Relaxed structures from a DFT study of these cases:
- dimethylbis(methylcyclopentadienyl)hafnium adsorbed on methylated amorphous SiO2 (a model of SiOCH), with 2.8 Si-CH3 and 1.4 OH per nm²
- the reaction O-H* + Hf(MeCp)2Me2 → O-Hf(MeCp)2Me* + CH4 (Hf(MeCp)2Me2 = dimethylbis(methylcyclopentadienyl)hafnium) on methylated amorphous SiO2 (a model of SiOCH), with 2.8 Si-CH3 and 1.4 OH per nm²
- the reaction O-H* + Hf(MeCp)2Me2 → O-Hf(MeCp)Me2* + MeCpH (Hf(MeCp)2Me2 = dimethylbis(methylcyclopentadienyl)hafnium) on methylated amorphous SiO2 (a model of SiOCH), with 2.8 Si-CH3 and 1.4 OH per nm²

They can include metastable forms and reference structures, such as a clean host or a free molecule. Learned potentials proposed many of the starting structures, and made any amorphous part.

A slab (C18H40HfO56Si29), relaxed in r2SCAN+rVV10 with the first 34 atoms held:
144
Lattice="12.0481 0 0 -0.1842 12.0409 0 0 0 35" pbc="T T F"
H 6.495 8.504 6
H 1.397 2.37 6.221
H 5.891 4.253 6.189
H 11.44 11.547 6.236
O 0.269 11.59 6.618
O 0.771 2.226 6.933
O 8.161 3.645 7.092
H 10.634 4.226 7.212
Si 6.606 3.958 7.436
Si 6.571 8.685 7.449
Si 0.771 0.764 7.654
O 7.192 10.182 7.744
H 2.94 4.14 7.884
Si 9.444 3.98 8.027
O 5.941 2.668 8.148
O 7.549 7.546 8.092
O 5.076 8.57 8.086
O 2.237 0.405 8.21
O 6.488 5.182 8.481
O 9.145 0.083 8.704
O 11.695 0.874 8.784
O 9.067 5.368 8.81
O 3.884 10.753 8.875
O 9.703 2.679 8.951
Si 7.654 6.183 8.968
Si 7.948 10.878 9
Si 3.326 0.06 9.346
Si 10.2 1.178 9.301
Si 4.285 9.267 9.312
O 8.806 9.659 9.647
O 2.968 8.441 9.835
O 6.863 11.426 10.101
O 5.329 9.28 10.562
O 2.308 11.819 10.685
Si 3.019 4.299 9.33
O 3.014 5.893 9.469
O 4.473 1.164 9.661
Si 5.368 2.513 9.672
O 4.387 3.747 9.989
O 1.805 3.599 10.147
O 7.309 6.458 10.517
Si 2.845 7.024 10.579
O 6.528 2.617 10.825
O 10.324 1.088 10.902
Si 9.196 9.484 11.214
O 1.398 6.794 11.281
O 11.72 3.27 11.517
O 10.67 10.036 11.486
O 4.127 7.034 11.587
Si 1.291 3.317 11.659
O 9.021 7.969 11.717
Si 7.09 11.47 11.714
Si 10.463 2.343 11.914
O 9.033 3.162 11.858
Si 7.681 7.087 11.95
Si 4.968 8.399 11.919
Si 7.582 2.405 12.044
Si 1.998 0.297 12.129
O 7.948 0.842 12.063
O 8.159 10.34 12.099
O 1.957 1.931 12.207
O 0.309 11.833 12.325
O 6.407 7.95 12.514
O 1.671 4.578 12.637
Si 1.142 6.123 12.743
O 5.854 11.293 12.741
Si 11.428 10.612 12.79
O 3.988 9.251 12.878
O 8.031 5.966 13.033
O 11.68 6.136 13.347
O 0.263 9.356 13.293
O 2.726 11.613 13.256
O 10.758 1.84 13.401
O 7.098 2.736 13.559
H 9.226 3.871 13.749
O 1.918 7.17 13.733
O 10.405 11.25 13.89
Si 3.347 10.283 13.958
Si 1.128 8.476 14.344
Si 5.957 11.244 14.405
Si 10.374 0.722 14.503
H 7.072 9.099 14.542
O 9.185 4.27 14.628
Si 8.507 5.756 14.578
H 8.255 10.385 14.785
O 8.825 1.008 14.87
Si 7.423 1.849 14.931
Si 11.312 6.46 14.94
O 2.26 9.493 14.88
O 4.517 10.737 14.95
O 6.276 0.704 14.967
O 9.715 6.783 15.006
C 7.237 10.072 15.006
H 6.223 5.405 15.344
O 0.059 7.843 15.385
H 6.744 7.063 15.616
O 11.382 0.999 15.728
C 7.06 6.019 15.679
H 11.452 4.144 15.776
H 0.944 5.007 15.912
C 11.908 5.101 16.025
H 7.119 9.961 16.087
H 9.875 9.361 16.308
H 11.468 0.35 16.436
C 7.28 2.763 16.517
H 6.366 3.354 16.565
H 8.135 3.404 16.712
H 7.263 5.793 16.726
C 10.199 10.096 17.03
H 11.714 5.322 17.076
H 7.223 2.008 17.306
H 0.304 9.607 17.286
H 8.355 11.294 17.438
H 7.892 8.179 17.508
C 11.513 10.237 17.531
C 9.4 11.107 17.633
H 9.597 6.074 17.757
C 11.516 11.314 18.448
C 10.211 11.868 18.507
H 10.113 1.933 18.625
H 11.901 7.45 18.642
C 8.049 8.22 18.576
C 9.341 5.987 18.814
H 8.617 5.172 18.914
H 0.316 11.653 19.026
H 6.972 10.082 19.185
C 9.982 1.049 19.256
C 8.76 7.26 19.332
H 10.238 5.699 19.362
Hf 10.029 9.479 19.415
H 8.932 1.005 19.55
C 11.758 8.061 19.54
C 7.57 9.225 19.458
H 0.637 8.631 19.678
H 10.582 1.187 20.156
H 11.662 7.376 20.389
C 8.74 7.693 20.681
C 7.994 8.889 20.762
C 10.41 10.553 21.344
H 11.381 11.06 21.333
H 9.229 7.194 21.504
H 9.66 11.307 21.607
H 7.811 9.461 21.657
H 10.424 9.827 22.164

A slab (C18H40HfO56Si29), relaxed in r2SCAN+rVV10 with the first 34 atoms held:
144
Lattice="12.0481 0 0 -0.1842 12.0409 0 0 0 35" pbc="T T F"
H 6.495 8.504 6
H 1.397 2.37 6.221
H 5.891 4.253 6.189
H 11.44 11.547 6.236
O 0.269 11.59 6.618
O 0.771 2.226 6.933
O 8.161 3.645 7.092
H 10.634 4.226 7.212
Si 6.606 3.958 7.436
Si 6.571 8.685 7.449
Si 0.771 0.764 7.654
O 7.192 10.182 7.744
H 2.94 4.14 7.884
Si 9.444 3.98 8.027
O 5.941 2.668 8.148
O 7.549 7.546 8.092
O 5.076 8.57 8.086
O 2.237 0.405 8.21
O 6.488 5.182 8.481
O 9.145 0.083 8.704
O 11.695 0.874 8.784
O 9.067 5.368 8.81
O 3.884 10.753 8.875
O 9.703 2.679 8.951
Si 7.654 6.183 8.968
Si 7.948 10.878 9
Si 3.326 0.06 9.346
Si 10.2 1.178 9.301
Si 4.285 9.267 9.312
O 8.806 9.659 9.647
O 2.968 8.441 9.835
O 6.863 11.426 10.101
O 5.329 9.28 10.562
O 2.308 11.819 10.685
Si 3.011 4.299 9.331
O 3.009 5.894 9.469
O 4.473 1.164 9.663
Si 5.365 2.516 9.668
O 4.379 3.745 9.99
O 1.799 3.599 10.152
O 7.308 6.462 10.517
Si 2.849 7.024 10.582
O 6.537 2.636 10.804
O 10.326 1.088 10.903
Si 9.203 9.482 11.213
O 1.41 6.792 11.295
O 10.684 10.021 11.482
O 11.728 3.259 11.551
O 4.137 7.032 11.583
Si 1.299 3.316 11.67
O 9.018 7.97 11.719
Si 7.096 11.472 11.713
Si 10.467 2.33 11.932
O 9.043 3.158 11.872
Si 4.971 8.4 11.918
O 7.933 0.855 12.05
Si 7.578 2.42 12.03
Si 7.676 7.091 11.953
Si 2.001 0.294 12.129
O 8.181 10.358 12.097
O 1.968 1.928 12.213
O 0.31 11.833 12.331
O 6.411 7.966 12.517
O 1.692 4.573 12.646
O 5.866 11.277 12.744
Si 1.162 6.121 12.759
Si 11.44 10.597 12.786
O 3.983 9.251 12.869
O 8.004 5.965 13.038
O 0.292 9.356 13.29
O 2.728 11.611 13.258
O 10.758 1.807 13.419
O 11.702 6.126 13.36
O 7.061 2.764 13.529
H 9.22 3.896 13.737
O 1.938 7.168 13.748
O 10.413 11.223 13.893
Si 3.351 10.279 13.953
Si 1.14 8.474 14.357
Si 5.96 11.26 14.408
Si 10.308 0.684 14.496
O 9.159 4.273 14.625
Si 8.503 5.771 14.58
H 7.04 9.127 14.712
O 8.753 0.996 14.791
H 8.265 10.387 14.758
O 6.205 0.746 14.928
Si 7.377 1.87 14.894
Si 11.308 6.473 14.944
O 2.277 9.491 14.888
O 4.521 10.736 14.944
O 9.717 6.8 14.96
H 2.699 3.038 15.072
C 7.253 10.138 15.064
H 1.635 1.654 15.287
H 3.392 1.456 15.408
H 6.221 5.496 15.431
O 0.064 7.85 15.388
C 2.555 2.117 15.646
H 11.462 4.149 15.736
C 7.103 6.061 15.734
H 6.841 7.121 15.719
O 11.15 0.901 15.852
H 0.893 5.062 16.081
C 11.849 5.115 16.058
H 11.686 0.19 16.228
H 7.197 10.141 16.156
C 7.273 2.774 16.488
H 6.416 3.446 16.514
H 1.233 11.57 16.545
H 8.173 3.344 16.701
H 7.354 5.801 16.763
H 5.212 0.343 17.121
C 2.468 2.416 17.108
H 11.518 5.294 17.083
H 7.14 2.023 17.271
H 3.609 10.129 17.328
H 0.295 2.236 17.527
C 1.063 11.43 17.621
H 4.581 2.811 17.667
H 1.1 10.355 17.81
C 1.285 2.46 17.893
H 0.06 11.78 17.894
C 3.541 2.77 17.957
C 4.702 11.925 18.042
C 3.959 10.73 18.152
Hf 2.683 0.599 18.877
C 1.629 2.849 19.207
C 3.031 3.029 19.253
C 5.108 0.376 19.358
C 3.712 10.498 19.523
H 5.657 1.27 19.619
H 3.134 9.683 19.935
H 0.949 2.966 20.035
H 3.608 3.314 20.12
C 4.326 11.527 20.28
H 0.516 0.598 20.653
C 1.564 0.313 20.8
H 1.392 11.311 21.13
H 1.938 0.92 21.632
C 4.403 11.612 21.767
H 4.659 0.604 22.107
H 5.291 11.084 22.129
H 3.532 11.159 22.24

A slab (C18H40HfO56Si29), relaxed in r2SCAN+rVV10 with the first 34 atoms held:
144
Lattice="12.0481 0 0 -0.1842 12.0409 0 0 0 35" pbc="T T F"
H 6.495 8.504 6
H 1.397 2.37 6.221
H 5.891 4.253 6.189
H 11.44 11.547 6.236
O 0.269 11.59 6.618
O 0.771 2.226 6.933
O 8.161 3.645 7.092
H 10.634 4.226 7.212
Si 6.606 3.958 7.436
Si 6.571 8.685 7.449
Si 0.771 0.764 7.654
O 7.192 10.182 7.744
H 2.94 4.14 7.884
Si 9.444 3.98 8.027
O 5.941 2.668 8.148
O 7.549 7.546 8.092
O 5.076 8.57 8.086
O 2.237 0.405 8.21
O 6.488 5.182 8.481
O 9.145 0.083 8.704
O 11.695 0.874 8.784
O 9.067 5.368 8.81
O 3.884 10.753 8.875
O 9.703 2.679 8.951
Si 7.654 6.183 8.968
Si 7.948 10.878 9
Si 3.326 0.06 9.346
Si 10.2 1.178 9.301
Si 4.285 9.267 9.312
O 8.806 9.659 9.647
O 2.968 8.441 9.835
O 6.863 11.426 10.101
O 5.329 9.28 10.562
O 2.308 11.819 10.685
Si 3.012 4.298 9.332
O 3.009 5.893 9.47
O 4.474 1.164 9.663
Si 5.366 2.516 9.67
O 4.381 3.745 9.99
O 1.799 3.599 10.153
O 7.306 6.466 10.515
Si 2.85 7.024 10.582
O 6.536 2.633 10.81
O 10.325 1.084 10.903
Si 9.204 9.481 11.212
O 1.41 6.794 11.295
O 10.685 10.025 11.474
O 11.728 3.253 11.553
O 4.137 7.032 11.583
Si 1.299 3.314 11.671
O 9.019 7.969 11.721
Si 7.095 11.468 11.714
Si 10.469 2.323 11.935
O 9.044 3.152 11.88
Si 4.969 8.401 11.918
Si 7.577 2.414 12.037
Si 7.673 7.094 11.952
Si 2.009 0.296 12.132
O 7.933 0.849 12.053
O 8.182 10.355 12.097
O 1.972 1.929 12.216
O 0.319 11.833 12.333
O 6.41 7.97 12.517
O 1.685 4.574 12.647
O 5.869 11.271 12.748
Si 1.159 6.121 12.757
Si 11.443 10.6 12.778
O 3.978 9.249 12.869
O 7.994 5.963 13.033
O 0.292 9.352 13.272
O 2.743 11.615 13.254
O 10.762 1.796 13.421
O 11.696 6.131 13.355
O 7.067 2.752 13.54
H 9.221 3.896 13.721
O 1.933 7.166 13.75
O 10.42 11.224 13.886
Si 3.353 10.281 13.954
Si 1.138 8.477 14.345
Si 5.965 11.249 14.412
Si 10.304 0.679 14.502
O 9.182 4.28 14.607
Si 8.499 5.767 14.571
H 7.035 9.112 14.736
H 8.271 10.364 14.73
O 8.751 0.973 14.802
O 6.206 0.731 14.943
Si 7.377 1.856 14.906
Si 11.293 6.491 14.931
O 9.702 6.813 14.95
O 2.266 9.499 14.883
O 4.53 10.713 14.95
C 7.264 10.128 15.063
O 0.053 7.864 15.377
H 6.24 5.42 15.456
C 7.103 6.025 15.736
H 6.801 7.074 15.708
H 11.405 4.183 15.768
H 12.035 0.694 15.936
O 11.084 0.868 15.901
H 3.021 0.502 16.077
H 0.867 5.072 16.069
C 11.824 5.144 16.066
H 1.576 1.5 16.198
H 7.236 10.152 16.155
C 7.301 2.748 16.504
H 6.385 3.33 16.61
C 2.134 0.688 16.687
H 8.16 3.392 16.665
H 1.353 11.808 16.677
H 7.376 5.788 16.765
H 4.108 3.247 17.14
H 11.505 5.363 17.088
H 5.201 0.393 17.242
H 3.385 10.226 17.183
H 7.297 1.977 17.28
H 2.53 3.996 17.409
H 12.001 3.022 17.865
C 3.35 3.463 17.903
C 4.862 0.404 18.268
H 11.722 0.414 18.339
C 3.448 10.153 18.266
H 4.168 9.363 18.502
H 3.803 4.158 18.618
H 2.476 9.831 18.648
Hf 2.639 1.502 18.729
C 0.299 2.505 18.747
C 3.879 11.445 18.879
C 0.159 1.121 18.993
H 5.652 2.339 19.036
H 1.373 5.075 19.101
C 5.094 1.433 19.209
C 0.981 3.095 19.838
C 1.231 4.552 20.047
C 0.78 0.835 20.227
C 3.608 11.877 20.198
C 4.421 1.09 20.403
H 0.378 5.009 20.556
C 1.296 2.053 20.745
H 2.114 4.724 20.663
H 0.649 11.908 20.7
H 3.028 11.331 20.927
H 4.406 1.67 21.314
H 1.81 2.176 21.687

A slab (C18H40HfO56Si29), relaxed in r2SCAN+rVV10 with the first 34 atoms held:
144
Lattice="12.0481 0 0 -0.1842 12.0409 0 0 0 35" pbc="T T F"
H 6.495 8.504 6
H 1.397 2.37 6.221
H 5.891 4.253 6.189
H 11.44 11.547 6.236
O 0.269 11.59 6.618
O 0.771 2.226 6.933
O 8.161 3.645 7.092
H 10.634 4.226 7.212
Si 6.606 3.958 7.436
Si 6.571 8.685 7.449
Si 0.771 0.764 7.654
O 7.192 10.182 7.744
H 2.94 4.14 7.884
Si 9.444 3.98 8.027
O 5.941 2.668 8.148
O 7.549 7.546 8.092
O 5.076 8.57 8.086
O 2.237 0.405 8.21
O 6.488 5.182 8.481
O 9.145 0.083 8.704
O 11.695 0.874 8.784
O 9.067 5.368 8.81
O 3.884 10.753 8.875
O 9.703 2.679 8.951
Si 7.654 6.183 8.968
Si 7.948 10.878 9
Si 3.326 0.06 9.346
Si 10.2 1.178 9.301
Si 4.285 9.267 9.312
O 8.806 9.659 9.647
O 2.968 8.441 9.835
O 6.863 11.426 10.101
O 5.329 9.28 10.562
O 2.308 11.819 10.685
Si 3.014 4.297 9.329
O 3.013 5.892 9.466
O 4.473 1.163 9.662
Si 5.365 2.515 9.669
O 4.382 3.745 9.99
O 1.8 3.594 10.145
O 7.309 6.463 10.517
Si 2.85 7.022 10.577
O 6.533 2.63 10.809
O 10.322 1.087 10.903
Si 9.2 9.485 11.214
O 1.405 6.788 11.281
O 11.726 3.259 11.535
O 10.675 10.037 11.49
O 4.135 7.031 11.581
Si 1.298 3.31 11.661
O 9.019 7.971 11.721
Si 7.09 11.47 11.715
Si 10.462 2.337 11.921
O 9.036 3.161 11.861
Si 4.969 8.4 11.918
Si 7.575 2.417 12.035
Si 7.676 7.092 11.953
Si 2.008 0.292 12.134
O 7.929 0.851 12.06
O 8.175 10.356 12.099
O 1.968 1.926 12.211
O 0.316 11.833 12.335
O 6.409 7.964 12.517
O 1.69 4.569 12.636
Si 1.16 6.113 12.743
O 5.862 11.267 12.747
Si 11.436 10.609 12.792
O 3.977 9.247 12.868
O 8.006 5.967 13.039
O 0.277 9.353 13.286
O 2.734 11.61 13.264
O 10.749 1.822 13.408
O 11.701 6.117 13.35
O 7.07 2.765 13.537
H 9.216 3.885 13.748
O 1.936 7.163 13.728
O 10.428 11.244 13.913
Si 3.357 10.277 13.959
Si 1.14 8.468 14.332
Si 5.965 11.249 14.414
Si 10.319 0.711 14.502
O 9.174 4.28 14.629
Si 8.506 5.772 14.578
H 7.068 9.121 14.712
H 8.281 10.393 14.733
O 8.767 1.013 14.821
O 6.217 0.732 14.929
Si 7.373 1.866 14.905
Si 11.307 6.462 14.931
O 2.269 9.483 14.88
O 9.72 6.802 14.961
O 4.532 10.707 14.954
C 7.276 10.136 15.055
H 6.235 5.474 15.442
O 0.073 7.836 15.375
H 11.497 4.136 15.719
C 7.109 6.057 15.735
H 6.833 7.113 15.71
O 11.177 0.974 15.841
H 0.89 5.095 16.117
C 11.846 5.111 16.058
H 7.249 10.141 16.148
H 11.775 0.304 16.184
C 7.24 2.769 16.496
H 6.326 3.36 16.547
H 1.619 11.257 16.59
H 8.095 3.409 16.693
H 7.368 5.807 16.765
H 10.925 9.648 16.96
H 1.341 0.869 17.07
H 11.466 5.28 17.068
H 7.183 2.009 17.279
H 10.062 11.152 17.347
H 1.218 8.389 17.405
C 1.517 11.945 17.439
H 2.727 0.09 17.776
C 10.608 10.307 17.777
H 10.819 7.56 18.327
H 11.176 1.726 18.362
C 1.306 8.721 18.427
H 9.873 9.742 18.363
H 3.19 9.894 18.416
H 1.74 2.522 18.605
C 2.341 9.516 18.963
Hf 0.289 10.969 19.058
C 11.427 1.208 19.277
C 11.237 7.534 19.334
C 0.37 8.439 19.452
H 11.53 6.502 19.55
C 1.723 2.258 19.662
H 9.43 12.018 19.654
H 2.695 1.838 19.924
C 10.605 0.279 19.953
C 0.61 1.313 19.971
H 10.448 7.805 20.038
H 1.599 3.183 20.233
C 2.039 9.764 20.321
C 0.82 9.098 20.62
H 2.638 10.336 21.013
C 0.554 0.41 21.06
C 11.148 11.814 21.053
H 0.331 9.072 21.583
H 1.335 0.261 21.79
H 10.795 11.089 21.77

A slab (C18H40HfO56Si29), relaxed in r2SCAN+rVV10 with the first 34 atoms held:
144
Lattice="12.0481 0 0 -0.1842 12.0409 0 0 0 35" pbc="T T F"
H 6.495 8.504 6
H 1.397 2.37 6.221
H 5.891 4.253 6.189
H 11.44 11.547 6.236
O 0.269 11.59 6.618
O 0.771 2.226 6.933
O 8.161 3.645 7.092
H 10.634 4.226 7.212
Si 6.606 3.958 7.436
Si 6.571 8.685 7.449
Si 0.771 0.764 7.654
O 7.192 10.182 7.744
H 2.94 4.14 7.884
Si 9.444 3.98 8.027
O 5.941 2.668 8.148
O 7.549 7.546 8.092
O 5.076 8.57 8.086
O 2.237 0.405 8.21
O 6.488 5.182 8.481
O 9.145 0.083 8.704
O 11.695 0.874 8.784
O 9.067 5.368 8.81
O 3.884 10.753 8.875
O 9.703 2.679 8.951
Si 7.654 6.183 8.968
Si 7.948 10.878 9
Si 3.326 0.06 9.346
Si 10.2 1.178 9.301
Si 4.285 9.267 9.312
O 8.806 9.659 9.647
O 2.968 8.441 9.835
O 6.863 11.426 10.101
O 5.329 9.28 10.562
O 2.308 11.819 10.685
Si 3.01 4.295 9.331
O 2.999 5.891 9.468
O 4.472 1.165 9.663
Si 5.365 2.517 9.669
O 4.381 3.747 9.989
O 1.8 3.59 10.153
O 7.31 6.462 10.517
Si 2.846 7.022 10.579
O 6.537 2.635 10.804
O 10.324 1.087 10.903
Si 9.2 9.486 11.215
O 1.407 6.795 11.296
O 10.676 10.034 11.495
O 11.728 3.253 11.553
O 4.137 7.026 11.576
Si 1.299 3.311 11.671
O 9.02 7.972 11.719
Si 7.091 11.472 11.713
Si 10.466 2.325 11.936
O 9.041 3.154 11.88
Si 4.972 8.392 11.912
Si 7.574 2.417 12.035
Si 7.679 7.09 11.953
Si 2.006 0.293 12.132
O 7.93 0.852 12.051
O 8.172 10.355 12.099
O 1.972 1.926 12.222
O 0.317 11.831 12.337
O 6.41 7.961 12.515
O 1.691 4.573 12.643
O 5.859 11.278 12.741
Si 1.162 6.119 12.757
Si 11.436 10.607 12.799
O 3.977 9.239 12.862
O 8.01 5.968 13.038
O 0.281 9.355 13.295
O 2.737 11.609 13.259
O 10.759 1.801 13.421
O 11.705 6.125 13.368
O 7.048 2.76 13.531
H 9.217 3.894 13.735
O 1.939 7.168 13.744
Si 3.354 10.27 13.944
O 10.428 11.239 13.918
Si 1.139 8.471 14.35
Si 5.963 11.255 14.405
Si 10.296 0.701 14.518
O 9.169 4.277 14.622
Si 8.507 5.772 14.581
H 7.057 9.122 14.655
H 8.274 10.389 14.734
O 8.735 0.998 14.789
O 6.195 0.734 14.94
Si 7.357 1.87 14.903
O 2.273 9.492 14.886
O 4.528 10.709 14.941
Si 11.309 6.472 14.951
O 9.719 6.803 14.967
C 7.264 10.124 15.035
H 6.232 5.476 15.434
O 0.072 7.849 15.394
C 7.105 6.058 15.731
H 6.829 7.114 15.703
H 11.442 4.155 15.78
O 11.041 0.932 15.919
H 3.047 0.143 16.149
H 11.898 0.547 16.139
H 0.89 5.06 16.08
C 11.847 5.122 16.077
H 7.215 10.094 16.126
C 7.244 2.779 16.489
H 6.331 3.372 16.552
H 8.102 3.419 16.67
H 7.356 5.81 16.763
C 2.293 0.373 16.887
H 11.529 5.328 17.102
H 1.013 10.48 17.137
H 4.035 10.046 17.195
H 7.199 2.028 17.282
H 2.697 2.509 17.349
C 1.136 11.517 17.416
C 2.107 1.623 17.519
H 6.077 11.875 17.545
C 4.018 10.134 18.272
C 0.544 0.171 18.379
C 1.046 1.494 18.44
H 7.045 10.772 18.528
H 10.315 11.867 18.498
C 6.216 11.485 18.555
H 4.914 1.973 18.653
H 2.191 8.986 18.848
H 0.676 2.269 19.094
C 3.043 9.58 19.144
C 4.976 10.822 19.055
C 11.212 11.684 19.098
H 6.698 0.27 19.201
H 11.287 10.609 19.267
Hf 2.743 12.03 19.258
C 4.302 1.741 19.531
H 3.707 2.637 19.745
H 11.263 0.134 20.061
H 4.986 1.591 20.372
C 4.575 10.703 20.408
C 3.398 9.926 20.466
C 1.866 0.196 21.222
H 1.324 1.145 21.287
H 5.078 11.154 21.251
H 2.849 9.673 21.359
H 0.962 11.442 21.442
H 2.604 0.181 22.032

A slab (C18H40HfO56Si29), relaxed in r2SCAN+rVV10 with the first 34 atoms held:
144
Lattice="12.0481 0 0 -0.1842 12.0409 0 0 0 35" pbc="T T F"
H 6.495 8.504 6
H 1.397 2.37 6.221
H 5.891 4.253 6.189
H 11.44 11.547 6.236
O 0.269 11.59 6.618
O 0.771 2.226 6.933
O 8.161 3.645 7.092
H 10.634 4.226 7.212
Si 6.606 3.958 7.436
Si 6.571 8.685 7.449
Si 0.771 0.764 7.654
O 7.192 10.182 7.744
H 2.94 4.14 7.884
Si 9.444 3.98 8.027
O 5.941 2.668 8.148
O 7.549 7.546 8.092
O 5.076 8.57 8.086
O 2.237 0.405 8.21
O 6.488 5.182 8.481
O 9.145 0.083 8.704
O 11.695 0.874 8.784
O 9.067 5.368 8.81
O 3.884 10.753 8.875
O 9.703 2.679 8.951
Si 7.654 6.183 8.968
Si 7.948 10.878 9
Si 3.326 0.06 9.346
Si 10.2 1.178 9.301
Si 4.285 9.267 9.312
O 8.806 9.659 9.647
O 2.968 8.441 9.835
O 6.863 11.426 10.101
O 5.329 9.28 10.562
O 2.308 11.819 10.685
Si 3.008 4.296 9.331
O 3.003 5.891 9.464
O 4.474 1.164 9.663
Si 5.364 2.518 9.668
O 4.377 3.746 9.989
O 1.797 3.594 10.154
O 7.315 6.465 10.517
Si 2.851 7.021 10.578
O 6.539 2.647 10.8
O 10.33 1.088 10.904
Si 9.205 9.492 11.215
O 1.413 6.79 11.296
O 10.677 10.049 11.494
O 11.736 3.248 11.569
O 4.145 7.024 11.571
Si 1.308 3.308 11.675
O 9.029 7.976 11.719
Si 7.091 11.474 11.714
Si 10.471 2.321 11.943
O 9.047 3.153 11.886
Si 4.98 8.39 11.914
O 7.931 0.858 12.032
Si 7.575 2.421 12.029
Si 7.689 7.094 11.951
Si 2.019 0.29 12.136
O 8.174 10.358 12.1
O 1.985 1.924 12.219
O 0.33 11.83 12.356
O 6.42 7.963 12.514
O 1.702 4.569 12.647
Si 1.168 6.113 12.757
Si 11.443 10.607 12.802
O 5.867 11.287 12.756
O 3.999 9.226 12.882
O 8.019 5.968 13.033
O 2.773 11.591 13.226
O 0.275 9.343 13.292
O 10.756 1.793 13.431
O 11.711 6.115 13.367
O 7.044 2.758 13.525
H 9.218 3.894 13.709
O 1.943 7.164 13.744
Si 3.363 10.265 13.95
O 10.436 11.234 13.926
Si 1.139 8.466 14.348
Si 5.954 11.271 14.421
Si 10.267 0.69 14.514
O 9.179 4.268 14.6
Si 8.516 5.762 14.573
O 8.694 0.942 14.738
H 8.26 10.371 14.717
H 7.009 9.136 14.768
Si 7.352 1.862 14.892
Si 11.315 6.463 14.949
O 2.268 9.494 14.877
O 6.16 0.757 14.951
O 9.725 6.792 14.969
O 4.527 10.707 14.959
C 7.258 10.154 15.073
H 6.236 5.47 15.422
O 0.074 7.84 15.391
H 1.318 0.186 15.464
H 2.984 0.509 15.746
H 1.893 1.862 15.653
C 7.114 6.043 15.725
H 6.845 7.101 15.707
H 11.417 4.151 15.797
C 1.981 0.839 16.043
O 10.933 0.924 15.959
H 11.892 0.907 16.078
H 0.893 5.024 16.051
C 11.851 5.111 16.075
H 7.253 10.194 16.166
C 7.336 2.764 16.487
H 6.501 3.458 16.572
H 4.489 1.891 16.688
H 8.267 3.298 16.66
H 7.368 5.783 16.753
H 0.117 10.503 16.811
H 11.564 5.333 17.105
H 7.212 2.014 17.272
H 2.67 9.909 17.388
H 5.039 11.308 17.429
C 4.18 1.889 17.722
C 0.594 10.627 17.771
H 2.943 3.729 17.891
C 1.938 10.295 18.083
H 10.137 11.798 18.154
Hf 2.017 0.727 18.307
H 11.436 1.82 18.268
C 3.377 2.858 18.358
C 5.216 11.748 18.411
H 6.45 0.015 18.45
H 0.549 3.135 18.464
C 4.5 0.875 18.659
C 0.316 2.11 18.767
C -0.038 11.112 18.938
C 10.561 11.431 19.09
H 5.083 10.969 19.163
H 10.015 10.53 19.38
C 2.141 10.577 19.45
C 3.195 2.461 19.701
H 0.099 2.143 19.843
H 10.579 0.144 19.86
C 3.886 1.243 19.889
H 3.057 10.431 19.999
C 0.938 11.111 19.969
H 2.604 2.978 20.441
H 3.943 0.683 20.811
H 0.773 11.438 20.986
